Relaxed point defects in Cu3Ni9Ge4P2 (P-62m)

Each is one defect in a periodic cell, named by the atoms that it adds and removes. Nearby atoms may have rearranged, and its site needn't be the most stable one. Unless it was free, the lattice is the bulk crystal's, which may come from another functional.

One interstitial H atom (Cu9Ge12HNi27P6), relaxed in r2SCAN with the lattice free:
55
Lattice="-3.2658 5.6767 5.649 -3.2661 -5.6794 5.6516 0.0154 -0.0039 16.9596" pbc="T T T"
P -0.027 -0.046 1.55
Ni -0.937 -1.629 2.864
Ni -2.087 -3.61 4.248
Ni -2.394 0.028 4.237
Ge -3.249 -1.883 5.649
Cu -0.89 -1.526 5.609
Ge -3.253 1.897 5.643
Ni -2.026 -3.522 7.04
Ni -2.086 3.602 7.045
Ni -2.368 -0.008 7.052
P 0.005 -0.003 7.21
Ni -4.176 -4.058 8.439
Ge -3.256 1.894 8.449
Ge -3.251 -1.887 8.474
Ni -0.915 -1.579 8.529
Ni -4.657 0 8.48
P -3.247 -5.654 9.728
Ni -5.305 -2.083 9.901
Ni -2.387 0.029 9.918
Ge -3.244 1.957 11.204
Cu -4.155 -4.117 11.313
Ge -3.252 -1.912 11.279
Cu -4.729 0.009 11.26
Cu -0.902 1.581 11.345
Ni -2.312 -0.063 12.702
Ni -2.103 3.583 12.696
H -3.822 0.391 12.77
Ni -4.184 -4.063 14.123
Ge -3.236 -1.914 14.149
Ni -4.623 0.024 14.096
Ge -3.229 1.964 14.218
Ni -5.293 -2.022 15.519
Ni -5.328 2.052 15.546
Ni -2.372 0.029 15.568
Cu -4.152 4.087 16.916
Ge -3.256 -1.894 16.962
Cu -4.709 0.001 16.98
Ge -3.24 1.888 16.989
Ni -2.361 -0.028 18.354
Ni -5.317 2.091 18.354
Ni -2.067 3.607 18.36
Ni -4.189 -4.053 19.755
Ge -3.257 -1.893 19.781
Ni -4.659 0 19.761
Ge -3.241 1.886 19.788
Ni -4.171 4.042 19.827
P -3.267 -5.653 21.047
P -6.501 0.029 21.082
Ni -5.284 -2.043 21.234
Ni -5.332 2.047 21.22
Cu -4.683 0.005 22.64
Cu -4.16 4.087 22.56
Cu -4.137 -4.1 22.655
Ni -5.317 2.081 24.01
P -6.497 -0.027 24.17
